Relaxed structures: YOBr on Bi2Se3

In the stack, the two sheets are strained by up to about 3% to share a cell.

The stack (Bi24Br24O24Se36Y24), relaxed in r2SCAN+rVV10:
132
Lattice="12.2351 0 0 -4.4756 14.4062 0 0 0 30.0588" pbc="T T F"
Se 1.911 3.58 6.985
Se 5.989 3.582 6.986
Se 10.067 3.582 6.988
Se -0.23 7.18 6.988
Se 3.85 7.183 6.986
Se 7.927 7.183 6.988
Se -2.367 10.783 6.988
Se 1.712 10.782 6.988
Se 5.792 10.785 6.987
Se -0.426 14.385 6.987
Se 3.654 14.386 6.988
Se 7.733 14.387 6.986
Bi -0.14 4.797 8.55
Bi 1.996 1.196 8.554
Bi 6.073 1.195 8.556
Bi 10.153 1.193 8.552
Bi 3.937 4.796 8.553
Bi 8.013 4.795 8.551
Bi -2.279 8.399 8.55
Bi 1.801 8.4 8.553
Bi 5.876 8.398 8.552
Bi -0.34 12.002 8.555
Bi 3.738 12 8.555
Bi 7.816 12 8.553
Se -0.06 2.397 10.511
Se 4.018 2.398 10.506
Se 8.092 2.405 10.505
Se 1.874 5.993 10.503
Se 5.95 6.002 10.501
Se 10.032 6.001 10.505
Se -0.268 9.601 10.503
Se 3.804 9.604 10.496
Se 7.89 9.61 10.501
Se -2.401 13.207 10.509
Se 1.673 13.21 10.502
Se 5.751 13.215 10.503
Bi -0.184 7.207 12.448
Bi 3.885 7.208 12.449
Bi 7.971 7.206 12.431
Bi 5.825 10.812 12.437
Bi 0.008 0.007 12.46
Bi 4.084 0.006 12.473
Bi 8.162 0.008 12.461
Bi 1.95 3.607 12.463
Bi 6.025 3.607 12.46
Bi 10.109 3.606 12.451
Bi -2.327 10.81 12.45
Bi 1.746 10.811 12.459
Se 2.033 1.216 14.043
Se 6.11 1.228 14.039
Se 10.191 1.218 14.026
Se -0.091 4.817 14.023
Se 3.98 4.835 14.031
Se 8.065 4.83 14.008
Se -2.239 8.409 14
Se 1.838 8.431 14.022
Se 5.912 8.434 13.991
Se -0.31 12.021 14.035
Se 3.763 12.031 14.016
Se 7.84 12.01 14.01
Br 8.278 0.763 17.475
Br -0.247 1.98 17.472
Br 3.45 3.159 17.48
Br 7.137 4.358 17.504
Br -1.392 5.587 17.482
Br 2.338 6.761 17.476
Br 6.049 7.956 17.524
Br -2.496 9.197 17.51
Br 1.223 10.374 17.472
Br 4.951 11.563 17.492
Br -3.589 12.795 17.498
Br 0.1 13.977 17.475
Y 2.165 0.771 19.135
Y 5.866 1.97 19.138
Y 9.573 3.17 19.138
Y 1.046 4.37 19.135
Y 4.749 5.57 19.143
Y 8.454 6.773 19.147
Y -0.074 7.974 19.139
Y 3.63 9.173 19.142
Y 7.337 10.376 19.147
Y -1.193 11.578 19.14
Y 2.51 12.777 19.137
Y 6.219 13.977 19.138
O 0.311 0.173 20.249
O -0.808 3.772 20.246
O 1.778 8.573 20.249
O 0.66 12.176 20.25
O 4.364 13.376 20.248
O 6.427 0.169 20.284
O 4.016 1.37 20.251
O 10.134 1.371 20.282
O 1.604 2.571 20.283
O 7.721 2.569 20.25
O 5.307 3.769 20.288
O 2.895 4.97 20.251
O 9.015 4.97 20.286
O 0.486 6.172 20.281
O 6.602 6.17 20.259
O -1.926 7.374 20.252
O 4.187 7.373 20.287
O 7.897 8.574 20.292
O -0.631 9.775 20.284
O 5.482 9.774 20.256
O -3.044 10.978 20.255
O 3.07 10.976 20.282
O 6.777 12.178 20.288
O -1.75 13.378 20.287
Y 8.28 0.769 21.395
Y -0.248 1.972 21.394
Y 3.455 3.169 21.397
Y 7.161 4.368 21.398
Y -1.366 5.571 21.395
Y 2.336 6.772 21.397
Y 6.042 7.972 21.4
Y -2.485 9.175 21.398
Y 1.219 10.375 21.396
Y 4.923 11.576 21.397
Y -3.604 12.779 21.397
Y 0.1 13.977 21.397
Br 9.575 3.173 23.049
Br 6.217 13.979 23.049
Br 2.163 0.771 23.052
Br 5.87 1.97 23.051
Br 1.044 4.372 23.05
Br 4.749 5.572 23.051
Br 8.457 6.774 23.05
Br -0.074 7.972 23.05
Br 3.63 9.174 23.05
Br 7.336 10.377 23.05
Br -1.193 11.574 23.052
Br 2.513 12.775 23.05
